Relaxed structures from a DFT study of As on Si's site next to a vacancy of C in SiC (P63mc)

They can include metastable forms and reference structures, such as a clean host or a free molecule. Learned potentials proposed many of the starting structures, and made any amorphous part.

A periodic cell (AsC199Si199, charge -1), relaxed in DD-r2SCAN (15.1% exact exchange):
399
Lattice="15.3472 0 0 -7.6736 13.291 0 0 0 20.0951" pbc="T T T"
Si 1.534 2.65 -0.002
Si 7.674 2.655 -0.001
Si 10.741 2.656 -0.002
Si 0.002 5.305 0.011
Si 3.065 5.304 0.013
Si 6.138 5.311 0.004
Si 9.207 5.314 0.001
Si 12.276 5.312 0.001
Si -1.534 7.968 0.004
Si 1.535 7.966 0.007
Si 4.601 7.966 0.007
Si 7.672 7.971 0.002
Si 10.742 7.971 0
Si 0.001 10.627 0.001
Si 3.069 10.627 0.002
Si 6.138 10.626 0
Si 1.535 13.287 -0.001
C 1.533 2.636 1.874
C 4.613 2.653 1.868
C 7.675 2.652 1.881
C 10.74 2.653 1.88
C 13.802 2.655 1.867
C 0.004 5.297 1.898
C 3.061 5.293 1.9
C 6.137 5.308 1.887
C 9.206 5.312 1.884
C 12.275 5.311 1.885
C -1.532 7.963 1.887
C 1.536 7.959 1.892
C 4.598 7.96 1.891
C 7.671 7.968 1.885
C 10.742 7.969 1.883
C -3.066 10.621 1.878
C 0.003 10.622 1.884
C 3.069 10.622 1.885
C 6.135 10.622 1.882
C 9.208 10.626 1.88
C -4.6 13.275 1.866
C -1.53 13.283 1.877
C 1.536 13.284 1.881
C 4.603 13.283 1.879
C 7.671 13.275 1.866
Si -0.015 1.756 2.489
Si 3.082 1.757 2.494
Si 6.141 1.764 2.51
Si 9.208 1.765 2.511
Si 12.274 1.765 2.507
Si -1.539 4.42 2.513
Si 1.531 4.385 2.548
Si 4.603 4.416 2.519
Si 7.672 4.423 2.515
Si 10.74 4.425 2.514
Si -3.071 7.082 2.515
Si 0.001 7.071 2.521
Si 3.065 7.063 2.529
Si 6.137 7.079 2.517
Si 9.207 7.084 2.514
Si -4.604 9.743 2.511
Si -1.533 9.736 2.513
Si 1.536 9.732 2.517
Si 4.603 9.733 2.518
Si 7.673 9.742 2.513
Si -6.138 12.402 2.507
Si -3.064 12.394 2.504
Si 0.003 12.395 2.511
Si 3.07 12.395 2.512
Si 6.138 12.395 2.51
C -0.053 1.739 4.341
C 3.111 1.74 4.348
C 6.151 1.76 4.397
C 9.208 1.763 4.399
C 12.262 1.763 4.396
C -1.545 4.421 4.404
C 4.606 4.412 4.408
C 7.673 4.424 4.404
C 10.738 4.427 4.403
C 3.062 7.045 4.421
C -3.073 7.085 4.404
C 0.001 7.064 4.411
C 6.139 7.079 4.406
C 9.206 7.087 4.403
C -4.604 9.747 4.399
C -1.53 9.732 4.402
C 1.538 9.726 4.407
C 4.602 9.726 4.407
C 7.675 9.745 4.401
C -6.136 12.411 4.394
C -3.05 12.385 4.385
C 0.01 12.39 4.398
C 3.07 12.391 4.4
C 6.132 12.388 4.395
C 1.524 4.342 4.462
Si 15.336 0.004 5.021
Si 4.611 2.638 5.025
Si 7.676 2.65 5.025
Si 13.799 2.644 5.004
Si 10.736 2.653 5.024
Si 0.001 5.282 5.028
Si 6.134 5.305 5.028
Si 9.204 5.315 5.025
Si 12.271 5.313 5.027
Si 1.536 7.949 5.032
Si -4.608 7.978 5.024
Si -1.534 7.963 5.027
Si 4.597 7.95 5.031
Si 7.671 7.975 5.024
Si -6.138 10.645 5.019
Si -3.064 10.628 5.021
Si 0.005 10.619 5.024
Si 3.071 10.619 5.025
Si 6.137 10.627 5.025
Si -4.578 13.287 5.007
Si -1.524 13.279 5.018
Si 1.539 13.282 5.022
Si 4.604 13.281 5.02
Si 1.519 2.47 5.08
Si 3.053 5.252 5.056
C 3.113 0.035 6.872
C 12.274 0.001 6.903
C 0.027 0.094 6.888
C 4.676 2.647 6.904
C 7.692 2.658 6.908
C 10.726 2.663 6.908
C 13.721 2.661 6.896
C 3.036 5.217 6.937
C 6.14 5.315 6.912
C 9.201 5.325 6.91
C 12.259 5.329 6.912
C -0.034 5.357 6.914
C -4.612 7.991 6.907
C -1.545 7.984 6.911
C 1.536 7.952 6.917
C 4.597 7.952 6.914
C 7.673 7.986 6.907
C -3.072 10.648 6.905
C 0.008 10.621 6.908
C 3.073 10.623 6.909
C -6.137 10.664 6.899
C 6.151 10.652 6.908
C -1.503 13.28 6.902
C 1.544 13.286 6.906
Si 1.692 1.265 7.313
Si 4.638 0.886 7.518
Si 7.688 0.885 7.533
Si 10.745 0.889 7.533
Si 13.817 0.892 7.522
As 0.046 3.484 7.526
Si 6.16 3.542 7.535
Si 9.205 3.549 7.536
Si 12.241 3.56 7.541
Si -1.562 6.218 7.549
Si 4.583 6.158 7.546
Si 7.667 6.214 7.537
Si 10.729 6.22 7.537
Si 3.069 8.85 7.538
Si -3.078 8.881 7.534
Si 0.001 8.852 7.538
Si 6.139 8.869 7.535
Si 9.203 8.89 7.532
Si -1.527 11.518 7.531
Si 1.54 11.514 7.534
Si 4.608 11.523 7.531
Si -4.61 11.574 7.52
Si 7.7 11.599 7.522
Si 3.077 3.359 7.627
Si 1.54 6.174 7.551
C 4.618 0.902 9.416
C 7.68 0.892 9.426
C 10.743 0.895 9.426
C 13.807 0.908 9.417
C 1.539 0.961 9.366
C 6.15 3.553 9.43
C 9.208 3.555 9.429
C 12.264 3.56 9.431
C -1.548 6.221 9.435
C 1.533 6.201 9.441
C 4.606 6.211 9.434
C 7.672 6.216 9.428
C 10.736 6.219 9.428
C -3.076 8.88 9.426
C -0.001 8.865 9.429
C 3.069 8.864 9.429
C 6.14 8.877 9.425
C 9.205 8.882 9.423
C -1.531 11.526 9.423
C 1.537 11.523 9.426
C 4.604 11.529 9.423
C -4.607 11.55 9.413
C 7.68 11.553 9.415
C -0.033 3.577 9.509
C 3.103 3.567 9.505
Si 3.05 0.05 10.002
Si 6.139 0.01 10.041
Si 9.211 0.006 10.045
Si 12.283 0.013 10.04
Si 0.027 0.051 10.002
Si 7.676 2.664 10.048
Si 10.738 2.666 10.049
Si 6.14 5.322 10.049
Si 9.204 5.328 10.047
Si -4.61 7.993 10.044
Si -1.543 7.992 10.05
Si 4.608 7.984 10.045
Si 7.674 7.99 10.044
Si 0 10.639 10.045
Si 3.073 10.639 10.044
Si -6.138 10.663 10.033
Si -3.078 10.658 10.037
Si 6.149 10.656 10.035
Si 1.546 2.676 10.068
Si 4.62 2.668 10.067
Si 13.79 2.67 10.064
Si -0.016 5.344 10.071
Si 3.08 5.325 10.07
Si 12.268 5.33 10.052
Si 1.535 7.977 10.05
C 0.004 0.021 11.912
C 3.066 0.021 11.912
C 6.141 0.008 11.929
C 9.21 0.005 11.931
C 12.278 0.009 11.928
C 7.676 2.664 11.935
C 10.74 2.665 11.935
C 13.803 2.666 11.946
C -3.074 5.327 11.936
C 6.139 5.324 11.935
C 9.206 5.325 11.933
C -4.607 7.986 11.93
C -1.538 7.987 11.935
C 1.534 7.983 11.937
C 4.606 7.984 11.933
C 7.674 7.985 11.93
C -6.139 10.649 11.923
C -3.073 10.647 11.926
C 0 10.64 11.931
C 3.071 10.64 11.93
C 6.143 10.646 11.924
C 1.531 2.678 11.954
C 4.615 2.662 11.95
C -0.005 5.335 11.951
C 3.069 5.334 11.953
Si -6.139 12.425 12.543
Si -3.076 12.421 12.547
Si 6.147 12.42 12.546
Si -0.001 1.783 12.561
Si 3.069 1.783 12.561
Si 6.142 1.776 12.566
Si 9.208 1.777 12.561
Si 12.274 1.777 12.565
Si -1.539 4.44 12.567
Si 1.534 4.445 12.572
Si 4.604 4.438 12.566
Si 7.673 4.436 12.561
Si 10.74 4.437 12.562
Si -3.073 7.1 12.56
Si -0.003 7.103 12.569
Si 3.071 7.1 12.568
Si 6.14 7.097 12.559
Si 9.207 7.098 12.558
Si -4.607 9.761 12.553
Si -1.539 9.76 12.557
Si 1.535 9.755 12.559
Si 4.609 9.757 12.555
Si 7.676 9.76 12.552
Si -0.001 12.411 12.557
Si 3.072 12.411 12.557
C 9.207 7.094 14.45
C -4.605 9.753 14.445
C -1.536 9.753 14.449
C 4.606 9.752 14.448
C 7.674 9.753 14.445
C -6.139 12.413 14.441
C -3.071 12.412 14.443
C 0 12.408 14.449
C 3.07 12.408 14.449
C 6.14 12.411 14.442
C -0.003 1.778 14.453
C 3.069 1.778 14.453
C 6.142 1.775 14.456
C 9.208 1.775 14.451
C 12.275 1.776 14.454
C -1.537 4.437 14.456
C 1.533 4.44 14.461
C 4.604 4.436 14.457
C 7.673 4.434 14.452
C 10.742 4.435 14.452
C -3.071 7.095 14.451
C -0.001 7.098 14.458
C 3.07 7.097 14.458
C 6.139 7.094 14.451
C 1.535 9.752 14.451
Si 0 0.005 15.066
Si 3.068 0.005 15.066
Si 6.138 0.002 15.069
Si 9.209 0.002 15.069
Si 12.279 0.002 15.068
Si -1.536 2.662 15.072
Si 1.534 2.663 15.072
Si 4.604 2.662 15.072
Si 7.674 2.661 15.072
Si 10.741 2.661 15.072
Si -3.071 5.322 15.073
Si -0.002 5.323 15.077
Si 3.069 5.323 15.076
Si 6.138 5.321 15.073
Si 9.207 5.321 15.071
Si -4.606 7.981 15.069
Si -1.537 7.981 15.073
Si 1.535 7.981 15.077
Si 4.605 7.98 15.073
Si 7.673 7.981 15.069
Si -6.139 10.641 15.063
Si -3.071 10.64 15.066
Si 0 10.637 15.07
Si 3.07 10.636 15.07
Si 6.14 10.639 15.065
C -6.139 10.634 16.949
C -0.001 -0.001 16.951
C 3.069 -0.001 16.951
C 9.209 -0.001 16.954
C 12.277 -0.001 16.953
C -1.536 2.659 16.955
C 1.534 2.659 16.955
C 4.605 2.659 16.955
C 7.674 2.659 16.955
C 10.741 2.659 16.955
C -3.071 5.319 16.957
C -0.001 5.318 16.96
C 3.069 5.318 16.96
C 6.138 5.319 16.957
C 9.207 5.318 16.956
C -4.605 7.976 16.954
C -1.535 7.975 16.958
C 1.534 7.974 16.961
C 4.604 7.975 16.959
C 7.673 7.976 16.954
C -3.069 10.633 16.951
C 0 10.632 16.955
C 3.069 10.632 16.955
C 6.138 10.633 16.951
C -1.534 13.29 16.953
Si 1.534 0.885 17.58
Si 4.604 0.885 17.581
Si 7.674 0.885 17.582
Si 10.743 0.885 17.582
Si 13.812 0.885 17.58
Si 0 3.544 17.585
Si 3.069 3.544 17.585
Si 6.14 3.545 17.583
Si 9.208 3.545 17.584
Si 12.275 3.545 17.582
Si -1.535 6.202 17.589
Si 1.534 6.201 17.591
Si 4.602 6.201 17.59
Si 7.672 6.204 17.585
Si 10.742 6.204 17.584
Si -3.07 8.861 17.583
Si 0 8.86 17.587
Si 3.069 8.86 17.588
Si 6.138 8.86 17.585
Si 9.207 8.862 17.582
Si -4.605 11.518 17.579
Si -1.535 11.518 17.582
Si 1.535 11.518 17.584
Si 4.604 11.518 17.583
Si 7.673 11.517 17.579
C 1.535 0.879 19.466
C 4.606 0.881 19.468
C 7.675 0.883 19.471
C 10.743 0.883 19.471
C 13.811 0.881 19.468
C -0.001 3.539 19.472
C 3.069 3.538 19.472
C 6.141 3.542 19.469
C 9.208 3.543 19.472
C 12.274 3.543 19.468
C -1.533 6.196 19.48
C 1.534 6.195 19.481
C 4.6 6.195 19.481
C 7.672 6.2 19.475
C 10.742 6.2 19.474
C -3.069 8.854 19.473
C 0.001 8.854 19.477
C 3.068 8.855 19.478
C 6.136 8.854 19.475
C 9.207 8.857 19.472
C -4.604 11.511 19.466
C -1.533 11.513 19.471
C 1.535 11.514 19.474
C 4.603 11.514 19.472
C 7.672 11.511 19.466
Si 4.608 2.654 20.089
Si 13.808 2.655 20.088
Si -3.069 10.626 20.092
Si 9.208 10.629 20.093
Si -4.604 13.282 20.087
Si -1.533 13.286 20.092
Si 4.604 13.286 20.093
Si 7.673 13.282 20.087

A periodic cell (AsC199Si199, charge +1), relaxed in r2SCAN:
399
Lattice="15.3893 0 0 -7.6947 13.3275 0 0 0 20.1545" pbc="T T T"
Si 6.156 0 -0.001
Si 9.233 0 -0.001
Si 7.694 2.666 -0.001
Si 6.157 5.332 -0.001
Si 9.232 5.332 -0.001
Si -4.618 7.997 -0.001
Si 4.618 7.997 -0.001
Si 7.694 7.997 -0.001
Si -6.156 10.661 -0.001
Si -3.078 10.662 -0.001
Si 0 10.663 -0.001
Si 3.078 10.662 -0.001
Si 6.155 10.661 -0.001
C 6.156 0 1.889
C 9.233 0 1.889
C 1.541 2.664 1.88
C 4.62 2.667 1.883
C 7.694 2.666 1.888
C 10.769 2.667 1.883
C 13.848 2.664 1.88
C 0 5.334 1.88
C 3.081 5.333 1.883
C 6.156 5.332 1.888
C 9.232 5.332 1.888
C 12.308 5.333 1.883
C -4.618 7.997 1.888
C -1.542 7.999 1.883
C 1.541 7.999 1.883
C 4.617 7.997 1.888
C 7.694 7.997 1.889
C -6.156 10.661 1.888
C -3.078 10.662 1.888
C 0 10.663 1.889
C 3.078 10.662 1.888
C 6.155 10.661 1.888
C -4.616 13.324 1.883
C 4.615 13.324 1.883
C 7.694 13.324 1.883
Si 0 1.774 2.5
Si 3.084 1.773 2.503
Si 6.157 1.777 2.516
Si 9.232 1.777 2.516
Si 12.304 1.773 2.503
Si -1.542 4.444 2.5
Si 1.541 4.444 2.5
Si 4.618 4.443 2.514
Si 7.694 4.443 2.518
Si 10.771 4.443 2.514
Si -3.079 7.109 2.514
Si 0 7.116 2.503
Si 3.078 7.109 2.514
Si 6.156 7.108 2.518
Si 9.233 7.108 2.518
Si -4.617 9.774 2.518
Si -1.54 9.775 2.516
Si 1.539 9.775 2.516
Si 4.617 9.774 2.518
Si 7.694 9.773 2.518
Si -6.155 12.438 2.514
Si -3.078 12.438 2.516
Si 0 12.439 2.518
Si 3.077 12.438 2.516
Si 6.155 12.438 2.514
C 0 1.774 4.392
C 3.088 1.771 4.392
C 6.157 1.777 4.415
C 9.232 1.777 4.415
C 12.301 1.771 4.392
C -1.542 4.444 4.393
C 1.541 4.444 4.393
C 4.617 4.442 4.412
C 7.694 4.443 4.415
C 10.772 4.442 4.412
C -3.078 7.109 4.412
C 0 7.12 4.392
C 3.077 7.109 4.412
C 6.155 7.108 4.415
C 9.233 7.108 4.415
C -4.617 9.774 4.415
C -1.54 9.775 4.415
C 1.539 9.775 4.415
C 4.617 9.774 4.415
C 7.694 9.774 4.415
C -6.156 12.439 4.412
C -3.078 12.438 4.415
C 0 12.439 4.415
C 3.077 12.438 4.415
C 6.155 12.439 4.412
Si 0 0.001 5.025
Si 3.078 0 5.028
Si 6.156 0 5.035
Si 9.233 0 5.035
Si 12.31 0 5.028
Si 1.546 2.661 4.982
Si 4.617 2.665 5.028
Si 7.694 2.666 5.036
Si 10.772 2.665 5.028
Si 13.842 2.661 4.982
Si -3.078 5.331 5.025
Si 0 5.34 4.982
Si 3.077 5.331 5.025
Si 6.156 5.332 5.035
Si 9.233 5.332 5.035
Si -4.618 7.997 5.035
Si -1.539 7.997 5.028
Si 1.538 7.997 5.028
Si 4.617 7.997 5.035
Si 7.694 7.997 5.036
Si -6.156 10.662 5.035
Si -3.079 10.662 5.036
Si 0 10.662 5.035
Si 3.078 10.662 5.036
Si 6.156 10.662 5.035
C 1.585 2.639 6.848
C 13.804 2.639 6.848
C 0 5.384 6.848
C 0 0.005 6.923
C 3.078 0.001 6.926
C 6.155 0.001 6.928
C 9.234 0.001 6.928
C 12.311 0.001 6.926
C 4.616 2.665 6.926
C 7.694 2.667 6.929
C 10.773 2.665 6.926
C -3.074 5.329 6.923
C 3.073 5.329 6.923
C 6.154 5.331 6.927
C 9.235 5.331 6.927
C -4.616 7.996 6.927
C -1.538 7.996 6.926
C 1.538 7.996 6.926
C 4.616 7.996 6.927
C 7.694 7.997 6.927
C -6.157 10.664 6.927
C -3.079 10.662 6.929
C 0 10.662 6.928
C 3.078 10.662 6.929
C 6.156 10.664 6.927
Si 1.54 0.888 7.542
Si 13.849 0.888 7.542
Si 3.078 3.554 7.542
Si 12.311 3.554 7.542
Si -1.539 6.221 7.542
Si 1.538 6.221 7.542
Si 4.617 0.889 7.554
Si 7.694 0.889 7.556
Si 10.772 0.889 7.554
As 0 3.554 7.582
Si 6.155 3.555 7.554
Si 9.234 3.555 7.554
Si 4.615 6.219 7.555
Si 7.694 6.22 7.556
Si 10.773 6.219 7.555
Si -3.079 8.884 7.554
Si 0 8.886 7.554
Si 3.078 8.884 7.554
Si 6.156 8.885 7.556
Si 9.233 8.885 7.556
Si -4.618 11.551 7.554
Si -1.539 11.551 7.556
Si 1.539 11.551 7.556
Si 4.618 11.551 7.554
Si 7.694 11.552 7.555
C 1.509 0.93 9.45
C 13.88 0.93 9.45
C 3.027 3.56 9.45
C 12.362 3.559 9.45
C -1.518 6.173 9.45
C 1.518 6.173 9.45
C 4.612 0.892 9.453
C 7.694 0.889 9.453
C 10.777 0.892 9.453
C 6.143 3.555 9.453
C 9.246 3.555 9.453
C 4.61 6.216 9.454
C 7.694 6.218 9.453
C 10.779 6.216 9.454
C -3.073 8.874 9.453
C 0 8.879 9.453
C 3.072 8.874 9.453
C 6.154 8.886 9.453
C 9.235 8.886 9.453
C -4.624 11.561 9.453
C -1.539 11.551 9.453
C 1.539 11.551 9.453
C 4.623 11.561 9.453
C 7.694 11.558 9.454
Si 0 0.002 10.085
Si 3.078 0.015 10.084
Si 6.156 0 10.078
Si 9.233 0 10.078
Si 12.311 0.015 10.084
Si 4.604 2.659 10.084
Si 7.694 2.663 10.079
Si 10.785 2.659 10.084
Si -3.077 5.33 10.085
Si 3.076 5.33 10.085
Si 6.154 5.332 10.079
Si 9.235 5.332 10.079
Si -4.617 7.995 10.079
Si -1.527 7.989 10.084
Si 1.526 7.989 10.084
Si 4.616 7.995 10.079
Si 7.694 7.997 10.077
Si -6.158 10.663 10.079
Si -3.076 10.664 10.079
Si 0 10.663 10.078
Si 3.075 10.664 10.079
Si 6.157 10.663 10.079
Si -1.534 2.669 10.173
Si 1.533 2.669 10.173
Si 0 5.325 10.173
C 0 0.004 11.972
C 3.074 0.004 11.969
C 6.154 0.001 11.965
C 9.235 0.001 11.965
C 12.315 0.004 11.969
C 1.541 2.664 12.023
C 4.611 2.667 11.969
C 7.694 2.667 11.965
C 10.777 2.667 11.969
C 13.847 2.664 12.024
C -3.075 5.329 11.972
C 0 5.334 12.023
C 3.074 5.329 11.972
C 6.154 5.331 11.966
C 9.234 5.331 11.966
C -4.617 7.996 11.966
C -1.537 7.992 11.969
C 1.537 7.992 11.969
C 4.616 7.996 11.966
C 7.694 7.997 11.966
C -6.157 10.663 11.966
C -3.079 10.662 11.965
C 0 10.661 11.965
C 3.079 10.662 11.965
C 6.156 10.663 11.966
Si 0 1.767 12.638
Si 3.09 1.77 12.622
Si 6.157 1.777 12.598
Si 9.232 1.777 12.598
Si 12.299 1.77 12.622
Si -1.548 4.448 12.638
Si 1.548 4.448 12.638
Si 4.619 4.444 12.603
Si 7.694 4.444 12.599
Si 10.77 4.444 12.603
Si -3.081 7.109 12.603
Si 0 7.122 12.622
Si 3.08 7.109 12.603
Si 6.156 7.109 12.599
Si 9.233 7.109 12.599
Si -4.618 9.773 12.599
Si -1.54 9.775 12.598
Si 1.539 9.775 12.598
Si 4.617 9.773 12.599
Si 7.694 9.773 12.599
Si -6.156 12.437 12.603
Si -3.077 12.438 12.598
Si 0 12.439 12.598
Si 3.077 12.438 12.598
Si 6.156 12.437 12.603
C 0 1.775 14.516
C 3.082 1.775 14.507
C 6.156 1.778 14.492
C 9.233 1.778 14.492
C 12.307 1.775 14.507
C -1.541 4.444 14.516
C 1.541 4.444 14.516
C 4.617 4.443 14.496
C 7.694 4.443 14.492
C 10.772 4.443 14.496
C -3.078 7.108 14.496
C 0 7.113 14.507
C 3.077 7.108 14.496
C 6.156 7.108 14.492
C 9.233 7.108 14.492
C -4.617 9.774 14.492
C -1.54 9.774 14.492
C 1.539 9.774 14.492
C 4.617 9.774 14.492
C 7.694 9.774 14.492
C -6.156 12.439 14.496
C -3.078 12.439 14.492
C 0 12.439 14.491
C 3.078 12.439 14.492
C 6.155 12.439 14.496
Si 6.156 0 15.116
Si 9.233 0 15.116
Si 1.542 2.664 15.133
Si 4.621 2.666 15.124
Si 7.694 2.666 15.117
Si 10.768 2.666 15.124
Si 13.846 2.664 15.133
Si 0 5.335 15.133
Si 3.082 5.334 15.127
Si 6.157 5.332 15.118
Si 9.232 5.332 15.118
Si 12.306 5.334 15.127
Si -4.619 7.997 15.118
Si -1.542 8 15.124
Si 1.541 8 15.124
Si 4.618 7.997 15.118
Si 7.694 7.997 15.117
Si -6.156 10.661 15.118
Si -3.079 10.662 15.117
Si 0 10.663 15.116
Si 3.078 10.662 15.117
Si 6.156 10.661 15.118
Si -4.615 13.324 15.124
Si 4.615 13.324 15.124
Si 7.694 13.322 15.127
C 6.156 0 17.004
C 9.233 0 17.004
C 1.54 2.665 17.013
C 4.618 2.666 17.008
C 7.694 2.666 17.004
C 10.77 2.666 17.008
C 13.849 2.665 17.013
C 0 5.333 17.013
C 3.08 5.333 17.01
C 6.156 5.332 17.005
C 9.232 5.332 17.005
C 12.309 5.333 17.01
C -4.618 7.997 17.005
C -1.541 7.998 17.008
C 1.54 7.998 17.008
C 4.617 7.997 17.005
C 7.694 7.997 17.005
C -6.156 10.661 17.005
C -3.078 10.662 17.004
C 0 10.662 17.004
C 3.078 10.662 17.004
C 6.155 10.661 17.005
C -4.617 13.326 17.008
C 4.616 13.326 17.008
C 7.694 13.325 17.01
Si 1.539 0.886 17.639
Si 4.618 0.888 17.637
Si 7.694 0.889 17.635
Si 10.771 0.888 17.637
Si 13.849 0.886 17.639
Si 0 3.554 17.64
Si 3.08 3.555 17.639
Si 6.157 3.555 17.637
Si 9.231 3.555 17.637
Si 12.308 3.555 17.639
Si -1.541 6.222 17.639
Si 1.541 6.222 17.639
Si 4.619 6.221 17.638
Si 7.694 6.22 17.636
Si 10.769 6.221 17.638
Si -3.08 8.886 17.637
Si 0 8.887 17.637
Si 3.079 8.886 17.637
Si 6.156 8.885 17.636
Si 9.233 8.885 17.636
Si -4.617 11.549 17.637
Si 4.616 11.549 17.637
Si 7.694 11.548 17.638
Si -1.539 11.551 17.635
Si 1.539 11.551 17.635
C 1.539 0.887 19.53
C 4.617 0.888 19.53
C 7.694 0.889 19.53
C 10.771 0.888 19.53
C 13.85 0.887 19.53
C 0 3.554 19.531
C 3.079 3.555 19.53
C 6.157 3.555 19.53
C 9.232 3.555 19.53
C 12.309 3.555 19.53
C -1.541 6.221 19.53
C 1.54 6.221 19.53
C 4.619 6.221 19.531
C 7.694 6.22 19.531
C 10.77 6.221 19.531
C -3.08 8.886 19.53
C 0 8.886 19.53
C 3.079 8.886 19.53
C 6.156 8.885 19.531
C 9.233 8.885 19.531
C -4.617 11.549 19.53
C 4.617 11.549 19.53
C 7.694 11.548 19.531
C -1.539 11.551 19.53
C 1.539 11.551 19.53
Si 1.54 2.665 20.148
Si 13.849 2.665 20.148
Si 0 5.333 20.148
Si 4.619 2.666 20.15
Si 10.769 2.666 20.15
Si 3.08 5.333 20.15
Si 12.309 5.333 20.15
Si -1.541 7.999 20.15
Si 1.54 7.999 20.15
Si -4.616 13.325 20.15
Si 4.616 13.325 20.15
Si 7.694 13.325 20.15
